Relaxed structures: amorphous La2Sn2O7 on GaN

The learned potential PET-MAD made the insulator by melting and quenching. DFT then relaxed each cell, the stacks only partly.

A periodic stack with two interfaces, and hydrogen caps where the channel is cut (Ga120H18La20N120O79Sn20), relaxed in r2SCAN:
377
Lattice="9.5674 5.5237 0 -9.5674 5.5237 0 0 0 47.2444" pbc="T T T"
Ga 1.571 2.718 0.047
Ga -4.779 2.811 0.001
Ga -1.613 2.807 -0.005
Ga 4.755 2.816 0.036
Ga -3.221 5.572 0.006
Ga 6.345 5.576 0.02
Ga -0.091 0.056 0.059
Ga -6.347 5.587 0.121
N -0.023 7.419 0.533
N -3.199 1.879 0.645
N -1.632 4.644 0.612
N 1.543 4.592 0.641
N -8.004 4.663 0.585
N 4.753 4.654 0.63
N -3.209 7.399 0.628
N 3.162 7.396 0.558
N -0.065 1.875 0.69
N 3.201 1.893 0.715
N -4.773 4.627 0.686
N 7.915 4.624 0.669
Ga -0.001 7.375 2.532
Ga 3.182 7.37 2.545
Ga -3.187 1.846 2.592
Ga -0.011 1.848 2.615
Ga 3.192 1.854 2.631
Ga -4.775 4.603 2.618
Ga -1.597 4.608 2.577
Ga 1.586 4.602 2.582
Ga 4.778 4.612 2.588
Ga 7.963 4.601 2.603
Ga -3.189 7.369 2.584
Ga 1.587 10.127 2.57
N 0 0 3.237
N -4.784 2.762 3.237
N -1.595 2.762 3.237
N 1.595 2.762 3.237
N 4.784 2.762 3.237
N -6.378 5.524 3.237
N -3.189 5.524 3.237
N 0 5.524 3.237
N 3.189 5.524 3.237
N 6.378 5.524 3.237
N -1.595 8.286 3.237
N 1.595 8.286 3.237
Ga 0 0 5.194
Ga -4.784 2.762 5.194
Ga -1.595 2.762 5.194
Ga 1.595 2.762 5.194
Ga 4.784 2.762 5.194
Ga -6.378 5.524 5.194
Ga -3.189 5.524 5.194
Ga 0 5.524 5.194
Ga 3.189 5.524 5.194
Ga 6.378 5.524 5.194
Ga -1.595 8.286 5.194
Ga 1.595 8.286 5.194
N -3.189 1.841 5.835
N 0 1.841 5.835
N 3.189 1.841 5.835
N -7.973 4.603 5.835
N -4.784 4.603 5.835
N -1.595 4.603 5.835
N 1.595 4.603 5.835
N 4.784 4.603 5.835
N 7.973 4.603 5.835
N -3.189 7.365 5.835
N 0 7.365 5.835
N 3.189 7.365 5.835
Ga -3.189 1.841 7.792
Ga 0 1.841 7.792
Ga 3.189 1.841 7.792
Ga -7.973 4.603 7.792
Ga -4.784 4.603 7.792
Ga -1.595 4.603 7.792
Ga 1.595 4.603 7.792
Ga 4.784 4.603 7.792
Ga 7.973 4.603 7.792
Ga -3.189 7.365 7.792
Ga 0 7.365 7.792
Ga 3.189 7.365 7.792
N 0 0 8.432
N -4.784 2.762 8.432
N -1.595 2.762 8.432
N 1.595 2.762 8.432
N 4.784 2.762 8.432
N -6.378 5.524 8.432
N -3.189 5.524 8.432
N 0 5.524 8.432
N 3.189 5.524 8.432
N 6.378 5.524 8.432
N -1.595 8.286 8.432
N 1.595 8.286 8.432
Ga 0 0 10.389
Ga -4.784 2.762 10.389
Ga -1.595 2.762 10.389
Ga 1.595 2.762 10.389
Ga 4.784 2.762 10.389
Ga -6.378 5.524 10.389
Ga -3.189 5.524 10.389
Ga 0 5.524 10.389
Ga 3.189 5.524 10.389
Ga 6.378 5.524 10.389
Ga -1.595 8.286 10.389
Ga 1.595 8.286 10.389
N -3.189 1.841 11.029
N 0 1.841 11.029
N 3.189 1.841 11.029
N -7.973 4.603 11.029
N -4.784 4.603 11.029
N -1.595 4.603 11.029
N 1.595 4.603 11.029
N 4.784 4.603 11.029
N 7.973 4.603 11.029
N -3.189 7.365 11.029
N 0 7.365 11.029
N 3.189 7.365 11.029
H -3.189 1.841 12.049
H 0 1.841 12.049
H 3.189 1.841 12.049
H -7.973 4.603 12.049
H -1.595 4.603 12.049
H 4.784 4.603 12.049
H -3.189 7.365 12.049
H 0 7.365 12.049
H 3.189 7.365 12.049
H -3.189 1.841 16.009
H 0 1.841 16.009
H 3.189 1.841 16.009
H -7.973 4.603 16.009
H -1.595 4.603 16.009
H 4.784 4.603 16.009
H -3.189 7.365 16.009
H 0 7.365 16.009
H 3.189 7.365 16.009
N -3.189 1.841 17.029
N 0 1.841 17.029
N 3.189 1.841 17.029
N -7.973 4.603 17.029
N -4.784 4.603 17.029
N -1.595 4.603 17.029
N 1.595 4.603 17.029
N 4.784 4.603 17.029
N 7.973 4.603 17.029
N -3.189 7.365 17.029
N 0 7.365 17.029
N 3.189 7.365 17.029
Ga 0 0 17.669
Ga -4.784 2.762 17.669
Ga -1.595 2.762 17.669
Ga 1.595 2.762 17.669
Ga 4.784 2.762 17.669
Ga -6.378 5.524 17.669
Ga -3.189 5.524 17.669
Ga 0 5.524 17.669
Ga 3.189 5.524 17.669
Ga 6.378 5.524 17.669
Ga -1.595 8.286 17.669
Ga 1.595 8.286 17.669
N 0 0 19.626
N -4.784 2.762 19.626
N -1.595 2.762 19.626
N 1.595 2.762 19.626
N 4.784 2.762 19.626
N -6.378 5.524 19.626
N -3.189 5.524 19.626
N 0 5.524 19.626
N 3.189 5.524 19.626
N 6.378 5.524 19.626
N -1.595 8.286 19.626
N 1.595 8.286 19.626
Ga -3.189 1.841 20.266
Ga 0 1.841 20.266
Ga 3.189 1.841 20.266
Ga -7.973 4.603 20.266
Ga -4.784 4.603 20.266
Ga -1.595 4.603 20.266
Ga 1.595 4.603 20.266
Ga 4.784 4.603 20.266
Ga 7.973 4.603 20.266
Ga -3.189 7.365 20.266
Ga 0 7.365 20.266
Ga 3.189 7.365 20.266
N -3.189 1.841 22.223
N 0 1.841 22.223
N 3.189 1.841 22.223
N -7.973 4.603 22.223
N -4.784 4.603 22.223
N -1.595 4.603 22.223
N 1.595 4.603 22.223
N 4.784 4.603 22.223
N 7.973 4.603 22.223
N -3.189 7.365 22.223
N 0 7.365 22.223
N 3.189 7.365 22.223
Ga 0 0 22.863
Ga -4.784 2.762 22.863
Ga -1.595 2.762 22.863
Ga 1.595 2.762 22.863
Ga 4.784 2.762 22.863
Ga -6.378 5.524 22.863
Ga -3.189 5.524 22.863
Ga 0 5.524 22.863
Ga 3.189 5.524 22.863
Ga 6.378 5.524 22.863
Ga -1.595 8.286 22.863
Ga 1.595 8.286 22.863
N 0 0 24.82
N -4.784 2.762 24.82
N -1.595 2.762 24.82
N 1.595 2.762 24.82
N 4.784 2.762 24.82
N -6.378 5.524 24.82
N -3.189 5.524 24.82
N 0 5.524 24.82
N 3.189 5.524 24.82
N 6.378 5.524 24.82
N -1.595 8.286 24.82
N 1.595 8.286 24.82
Ga 1.608 4.597 25.439
Ga 0 1.848 25.451
Ga -7.956 4.602 25.479
Ga -4.792 4.602 25.473
Ga -1.602 4.595 25.477
Ga 4.786 4.595 25.488
Ga -6.367 7.351 25.478
Ga -3.187 7.367 25.484
Ga -0.001 7.371 25.459
Ga 3.195 7.36 25.469
Ga 6.382 7.355 25.493
Ga -1.597 10.123 25.462
N 0.019 1.843 27.393
N -4.791 4.579 27.4
N 1.642 4.561 27.366
N -6.339 7.304 27.425
N 0.013 7.348 27.412
N 3.213 7.324 27.413
N -1.568 10.094 27.406
N 1.634 10.1 27.444
N -1.597 4.57 27.456
N 4.802 4.551 27.458
N 6.409 7.302 27.46
N -3.167 7.353 27.453
Ga 0.049 5.482 27.948
Ga 1.646 2.726 28.002
Ga -9.542 5.515 27.962
Ga -3.224 5.492 28.048
Ga 1.634 8.252 28.026
Ga -1.581 2.712 28.09
Ga -4.767 2.752 28.075
Ga 6.415 5.447 28.113
Ga 3.209 5.484 28.059
Ga -4.786 8.227 28.101
Ga -1.563 8.268 28.087
Ga -6.348 5.479 28.197
O 0.043 0.108 29.8
O 1.753 2.586 29.835
O 0.242 5.403 29.774
O -4.696 2.737 29.862
O -3.312 5.468 29.894
O 3.137 5.45 29.934
O 1.583 8.153 29.895
O -1.417 2.691 29.985
O 6.371 5.156 29.965
O -6.312 5.438 30.032
O -4.771 8.074 30.017
O -1.516 8.394 29.968
Sn 0.203 1.811 30.819
Sn 1.571 6.433 30.88
Sn -3.17 8.868 31.009
La -1.502 4.828 31.189
Sn -4.812 6.011 31.192
La 5.155 6.748 31.299
La 0.261 9.449 31.354
La 2.986 3.575 31.701
O 0.595 3.352 32.098
O -0.012 6.712 32.121
O -3.118 7.108 32.082
O 5.272 4.347 32.355
O 2.903 6.397 32.373
O -0.019 0.692 32.527
O -5.992 7.049 32.522
O -4.436 4.766 32.813
O -1.52 9.33 33.19
O -1.623 4.093 33.429
O 1.316 9.102 33.458
O 5.759 7.394 33.6
La -1.503 6.974 33.888
La -0.101 2.417 34.178
Sn -3.385 3.713 34.311
La 3.063 7.852 34.332
La 6.136 4.98 34.514
Sn -0.076 10.052 34.529
La -5.427 6.331 34.676
O 2.075 3.229 34.761
O 4.073 5.767 35.15
O -5.122 3.962 35.335
O 8.239 5.94 35.257
O -2.804 5.518 35.395
O -8.146 5.627 35.353
O -3.725 8.046 35.396
O 1.329 6.442 35.508
Sn 2.478 4.842 35.733
O -0.668 8.408 35.709
O -2.135 2.971 36.009
O 2 8.611 36.949
O -6.288 6.428 37.004
Sn -2.131 4.685 37.12
O 6.377 4.579 37.168
Sn 0.364 7.352 37.186
Sn -2.97 8.033 37.239
Sn -7.754 5.073 37.257
O -0.261 5.398 37.303
O 3.007 4.754 37.632
La -1.784 1.201 37.69
O -3.397 6.02 38.088
O 0.079 10.782 38.122
O -1.276 7.986 38.307
Sn 4.906 4.793 38.588
O 5.536 6.73 38.573
O -4.576 8.273 38.556
O -1.715 3.528 38.728
Sn -5.522 6.506 38.83
La 3.572 7.891 38.842
O -6.49 4.685 39.026
O 1.37 7.024 39.076
La 1.219 4.281 39.255
O 2.372 1.943 39.649
O 6.384 4.516 40.095
O 3.633 5.181 40.137
La -0.915 9.73 40.228
O -0.79 1.093 40.37
O -4.391 3.361 40.546
La -2.488 4.908 40.625
O -0.192 5.463 40.596
O -4.809 6.164 40.688
Sn 1.066 6.951 41.176
Sn 0.952 1.523 41.269
O 2.818 8.06 41.332
Sn -5.902 4.49 41.35
La 5.828 6.397 41.374
La 4.102 3.093 41.51
O 1.527 3.42 41.553
O -7.795 5.215 41.693
O -0.385 8.145 41.756
O -2.101 4.861 42.913
O 4.736 4.885 42.935
O 7.488 5.033 42.965
O 1.363 6.199 42.98
O -3.546 7.741 43.102
O 0.082 1.591 43.15
O -3.077 2.144 43.153
O -5.04 4.702 43.2
O -6.423 7.298 43.163
La -1.053 6.873 43.872
La 1.25 3.889 44.058
Sn -1.633 1.068 44.229
Sn -3.258 3.849 44.244
Sn 6.16 3.992 44.216
La 3.28 7.151 44.158
La -7.966 5.447 44.294
Sn -4.868 6.662 44.295
O 1.704 8.539 45.23
O -1.716 2.834 45.334
O -3.289 5.639 45.313
O -1.894 8.494 45.319
O -4.648 2.913 45.4
O 4.829 2.878 45.41
O -0.112 5.429 45.356
O 2.911 5.386 45.39
O 6.358 5.657 45.386
O 1.53 2.3 45.535
O 9.212 5.615 45.465
O -6.097 5.699 45.554
Ga 1.576 8.353 47.081
Ga -0.02 5.538 47.181
Ga 3.12 5.505 47.21
Ga -1.65 8.356 47.17

A periodic stack with two interfaces, and hydrogen caps where the channel is cut (Ga120H18La20N120O79Sn20), relaxed in r2SCAN:
377
Lattice="9.5674 5.5237 0 -9.5674 5.5237 0 0 0 47.3188" pbc="T T T"
Ga 6.38 5.445 -0.004
Ga -6.446 5.476 -0.005
Ga -3.152 5.478 0.015
Ga 0.005 5.496 0.014
Ga -1.553 8.257 0.033
Ga 1.594 2.771 0.098
Ga 3.176 5.525 0.108
N -4.784 4.588 0.614
N 4.779 4.553 0.641
N -6.373 7.334 0.635
N -3.178 7.348 0.599
N 6.391 7.321 0.572
N -1.57 10.104 0.627
N -0.006 1.845 0.676
N -1.576 4.564 0.665
N 1.583 4.612 0.705
N 0.005 7.333 0.653
N 3.18 7.39 0.658
N 1.539 10.09 0.663
Ga -0.005 1.841 2.605
Ga -4.786 4.601 2.57
Ga -1.59 4.596 2.6
Ga 1.588 4.607 2.624
Ga 4.786 4.593 2.592
Ga -6.372 7.36 2.589
Ga -3.19 7.364 2.576
Ga 0.005 7.362 2.599
Ga 3.186 7.378 2.597
Ga 6.381 7.361 2.562
Ga -1.586 10.127 2.582
Ga 1.584 10.121 2.592
N 0 0 3.237
N -4.784 2.762 3.237
N -1.595 2.762 3.237
N 1.595 2.762 3.237
N 4.784 2.762 3.237
N -6.378 5.524 3.237
N -3.189 5.524 3.237
N 0 5.524 3.237
N 3.189 5.524 3.237
N 6.378 5.524 3.237
N -1.595 8.286 3.237
N 1.595 8.286 3.237
Ga 0 0 5.194
Ga -4.784 2.762 5.194
Ga -1.595 2.762 5.194
Ga 1.595 2.762 5.194
Ga 4.784 2.762 5.194
Ga -6.378 5.524 5.194
Ga -3.189 5.524 5.194
Ga 0 5.524 5.194
Ga 3.189 5.524 5.194
Ga 6.378 5.524 5.194
Ga -1.595 8.286 5.194
Ga 1.595 8.286 5.194
N -3.189 1.841 5.835
N 0 1.841 5.835
N 3.189 1.841 5.835
N -7.973 4.603 5.835
N -4.784 4.603 5.835
N -1.595 4.603 5.835
N 1.595 4.603 5.835
N 4.784 4.603 5.835
N 7.973 4.603 5.835
N -3.189 7.365 5.835
N 0 7.365 5.835
N 3.189 7.365 5.835
Ga -3.189 1.841 7.791
Ga 0 1.841 7.791
Ga 3.189 1.841 7.791
Ga -7.973 4.603 7.791
Ga -4.784 4.603 7.791
Ga -1.595 4.603 7.791
Ga 1.595 4.603 7.791
Ga 4.784 4.603 7.791
Ga 7.973 4.603 7.791
Ga -3.189 7.365 7.791
Ga 0 7.365 7.791
Ga 3.189 7.365 7.791
N 0 0 8.432
N -4.784 2.762 8.432
N -1.595 2.762 8.432
N 1.595 2.762 8.432
N 4.784 2.762 8.432
N -6.378 5.524 8.432
N -3.189 5.524 8.432
N 0 5.524 8.432
N 3.189 5.524 8.432
N 6.378 5.524 8.432
N -1.595 8.286 8.432
N 1.595 8.286 8.432
Ga 0 0 10.389
Ga -4.784 2.762 10.389
Ga -1.595 2.762 10.389
Ga 1.595 2.762 10.389
Ga 4.784 2.762 10.389
Ga -6.378 5.524 10.389
Ga -3.189 5.524 10.389
Ga 0 5.524 10.389
Ga 3.189 5.524 10.389
Ga 6.378 5.524 10.389
Ga -1.595 8.286 10.389
Ga 1.595 8.286 10.389
N -3.189 1.841 11.029
N 0 1.841 11.029
N 3.189 1.841 11.029
N -7.973 4.603 11.029
N -4.784 4.603 11.029
N -1.595 4.603 11.029
N 1.595 4.603 11.029
N 4.784 4.603 11.029
N 7.973 4.603 11.029
N -3.189 7.365 11.029
N 0 7.365 11.029
N 3.189 7.365 11.029
H -3.189 1.841 12.049
H 0 1.841 12.049
H 3.189 1.841 12.049
H -7.973 4.603 12.049
H -1.595 4.603 12.049
H 4.784 4.603 12.049
H -3.189 7.365 12.049
H 0 7.365 12.049
H 3.189 7.365 12.049
H -3.189 1.841 16.009
H 0 1.841 16.009
H 3.189 1.841 16.009
H -7.973 4.603 16.009
H -1.595 4.603 16.009
H 4.784 4.603 16.009
H -3.189 7.365 16.009
H 0 7.365 16.009
H 3.189 7.365 16.009
N -3.189 1.841 17.029
N 0 1.841 17.029
N 3.189 1.841 17.029
N -7.973 4.603 17.029
N -4.784 4.603 17.029
N -1.595 4.603 17.029
N 1.595 4.603 17.029
N 4.784 4.603 17.029
N 7.973 4.603 17.029
N -3.189 7.365 17.029
N 0 7.365 17.029
N 3.189 7.365 17.029
Ga 0 0 17.669
Ga -4.784 2.762 17.669
Ga -1.595 2.762 17.669
Ga 1.595 2.762 17.669
Ga 4.784 2.762 17.669
Ga -6.378 5.524 17.669
Ga -3.189 5.524 17.669
Ga 0 5.524 17.669
Ga 3.189 5.524 17.669
Ga 6.378 5.524 17.669
Ga -1.595 8.286 17.669
Ga 1.595 8.286 17.669
N 0 0 19.626
N -4.784 2.762 19.626
N -1.595 2.762 19.626
N 1.595 2.762 19.626
N 4.784 2.762 19.626
N -6.378 5.524 19.626
N -3.189 5.524 19.626
N 0 5.524 19.626
N 3.189 5.524 19.626
N 6.378 5.524 19.626
N -1.595 8.286 19.626
N 1.595 8.286 19.626
Ga -3.189 1.841 20.266
Ga 0 1.841 20.266
Ga 3.189 1.841 20.266
Ga -7.973 4.603 20.266
Ga -4.784 4.603 20.266
Ga -1.595 4.603 20.266
Ga 1.595 4.603 20.266
Ga 4.784 4.603 20.266
Ga 7.973 4.603 20.266
Ga -3.189 7.365 20.266
Ga 0 7.365 20.266
Ga 3.189 7.365 20.266
N -3.189 1.841 22.223
N 0 1.841 22.223
N 3.189 1.841 22.223
N -7.973 4.603 22.223
N -4.784 4.603 22.223
N -1.595 4.603 22.223
N 1.595 4.603 22.223
N 4.784 4.603 22.223
N 7.973 4.603 22.223
N -3.189 7.365 22.223
N 0 7.365 22.223
N 3.189 7.365 22.223
Ga 0 0 22.863
Ga -4.784 2.762 22.863
Ga -1.595 2.762 22.863
Ga 1.595 2.762 22.863
Ga 4.784 2.762 22.863
Ga -6.378 5.524 22.863
Ga -3.189 5.524 22.863
Ga 0 5.524 22.863
Ga 3.189 5.524 22.863
Ga 6.378 5.524 22.863
Ga -1.595 8.286 22.863
Ga 1.595 8.286 22.863
N 0 0 24.82
N -4.784 2.762 24.82
N -1.595 2.762 24.82
N 1.595 2.762 24.82
N 4.784 2.762 24.82
N -6.378 5.524 24.82
N -3.189 5.524 24.82
N 0 5.524 24.82
N 3.189 5.524 24.82
N 6.378 5.524 24.82
N -1.595 8.286 24.82
N 1.595 8.286 24.82
Ga 7.973 4.611 25.447
Ga 1.594 10.122 25.443
Ga 3.179 1.849 25.478
Ga -3.19 1.851 25.472
Ga -0.002 1.856 25.467
Ga -4.781 4.601 25.473
Ga -1.593 4.606 25.479
Ga 1.593 4.602 25.459
Ga 4.786 4.598 25.455
Ga -3.188 7.37 25.477
Ga 0.005 7.368 25.465
Ga 3.189 7.368 25.478
N -3.2 1.882 27.425
N -0.018 1.906 27.412
N 3.145 1.863 27.444
N -4.78 4.615 27.427
N -1.587 4.634 27.44
N 1.589 4.622 27.393
N 4.798 4.587 27.387
N 7.979 4.658 27.381
N -3.171 7.394 27.443
N 0.014 7.395 27.412
N 3.19 7.368 27.442
N 1.589 10.128 27.367
Ga 0.013 0.06 27.983
Ga -6.407 5.525 27.996
Ga 3.202 5.501 28.006
Ga 0.021 5.567 28.048
Ga 6.377 5.551 28.004
Ga -1.567 8.353 28.019
Ga -1.62 2.79 28.084
Ga 1.561 2.819 28.107
Ga -3.182 5.549 28.058
Ga -4.802 8.271 28.073
Ga 1.609 8.314 28.066
Ga 4.769 8.289 28.108
O 0.231 0.139 29.789
O 3.268 5.317 29.829
O -6.399 5.449 29.841
O 6.235 5.643 29.83
O -1.382 8.559 29.849
O -3.261 5.576 29.923
O 0.124 5.567 29.906
O -4.854 8.223 29.92
O 1.587 8.369 29.941
O -4.844 2.845 29.974
O -1.689 2.869 29.965
O 1.349 2.934 29.988
Sn 4.911 4.465 30.77
Sn -4.819 4.672 30.79
Sn 0.12 9.488 30.808
Sn -0.248 3.848 30.896
La 2.053 6.53 31.418
La 2.02 1.211 31.474
La -2.281 7.155 31.545
La 6.42 7.196 31.657
O 6.36 3.767 31.986
O 0.045 7.983 32.218
O 4.319 5.66 32.275
O -5.398 5.912 32.316
O 0.552 10.723 32.304
O -3.844 3.844 32.371
O -0.601 5.209 32.4
O -0.026 2.646 32.58
O 6.965 6.463 33.699
O -3.166 7.092 33.666
Sn -4.03 5.333 33.808
O 2.006 6.947 33.787
Sn -0.522 4.08 34.1
La 5.973 4.159 34.212
Sn 0.566 8.302 34.173
La -0.234 0.597 34.41
O -1.159 9.339 34.445
O 1.903 9.721 34.407
O -2.454 4.322 34.621
O 1.262 4.605 34.84
O 1.973 1.411 35.241
Sn 2.731 6.029 35.425
O -0.61 2.658 35.537
O -5.033 5.272 35.495
La -3.093 2.148 35.816
O 3.992 4.475 35.768
O 4.089 7.433 35.874
Sn -7.053 5.186 35.988
O 0.09 7.753 36.072
O 7.241 5.463 36.231
O -3.227 8.435 36.54
Sn -1.286 9.291 36.568
O 0.437 10.589 36.655
La 1.626 3.2 36.757
O 1.907 5.938 37.261
O -1.493 5.95 37.514
La -4.094 6.218 37.576
O -3.252 3.523 37.719
Sn 5.034 3.962 37.699
O 3.683 2.473 37.805
O -6.358 5.026 37.84
Sn 0.263 6.916 38.056
La 3.856 7.784 38.288
O 5.045 5.768 38.421
O -0.936 8.635 38.425
O 0.217 3.894 38.544
Sn -1.705 4.338 38.688
O 1.644 8.267 38.858
La 0.73 10.441 39.084
O -3.831 8.715 39.516
O -3.108 5.507 39.734
O -0.153 6.452 40.038
O 2.784 5.964 40.271
O 0.654 1.783 40.372
O -5.094 3.02 40.422
O 8.33 4.99 40.36
O -1.781 3.348 40.524
La 0.935 4.467 40.836
La -1.924 8.104 40.758
La 4.859 5.156 40.886
Sn -1.179 1.331 41.08
La -6.601 6.836 41.086
Sn -3.666 4.144 41.164
O -7.742 4.789 41.173
La 2.163 7.912 41.289
O 3.026 3.587 41.639
O 6.468 6.761 41.578
O -4.752 5.677 41.945
O -0.055 8.528 42.712
O -3.353 9.095 42.651
O -0.791 0.965 43.045
O -3.07 3.745 43.102
O 4.324 6.023 43.244
O -1.559 6.264 43.169
O 2.067 1.469 43.322
O 0.069 3.729 43.251
O 1.628 6.31 43.277
O 3.161 8.87 43.302
La 1.178 10.255 43.665
La 2.928 3.944 43.93
La 6.41 6.917 43.865
Sn -1.556 4.574 44.247
La -4.949 5.167 44.207
Sn -0.028 7.135 44.16
Sn 0.316 2.037 44.381
Sn 3.152 7.223 44.449
Sn -3.069 8.886 44.535
O -1.448 2.8 45.389
O -4.728 8.13 45.359
O 1.442 8.083 45.418
O 4.742 8.119 45.436
O -1.438 8.214 45.434
O 0.013 0.316 45.481
O 6.434 5.121 45.473
O -6.693 5.263 45.548
O -3.034 5.272 45.512
O -0.195 5.57 45.491
O 1.565 2.975 45.617
O 3.103 5.596 45.627
Ga 0.009 0.028 47.289
Ga -1.572 2.747 47.301
Ga -4.802 8.236 47.276
Ga 1.57 8.272 47.306
Ga 4.779 8.264 47.283
